Relaxed structures: Pm-3m NiAl(110) on Pm-3m FeCo(110)

1 cell of NiAl(110) on 1 of FeCo(110), with [001] along [001]; the film is strained by −1.0% and −1.0% in the plane and +0.7% along its normal. The learned potential PET-MAD placed the film on the substrate, for up to three pairs of terminations. DFT then relaxed up to 6 Å on each side of the interface, with the rest of the substrate held and the rest of the film rigid, and the same atoms of each slab alone.

The strained slab of Pm-3m NiAl(110) alone (6 Al and 6 Ni atoms), relaxed in r2SCAN+rVV10:
12
Lattice="2.8279 0 0 0 3.9993 0 0 0 24" pbc="T T F"
Al 0.001 2.005 6.821
Ni 1.415 0.006 7.032
Al 0.001 0.005 8.947
Ni 1.415 2.005 8.96
Ni 1.415 0.005 10.962
Al 0.001 2.005 10.981
Al 0 0.006 13.008
Ni 1.415 2.005 13.017
Ni 1.414 0.005 14.997
Al 0 2.005 15.05
Ni 1.415 2.007 16.984
Al 0 0.009 17.134
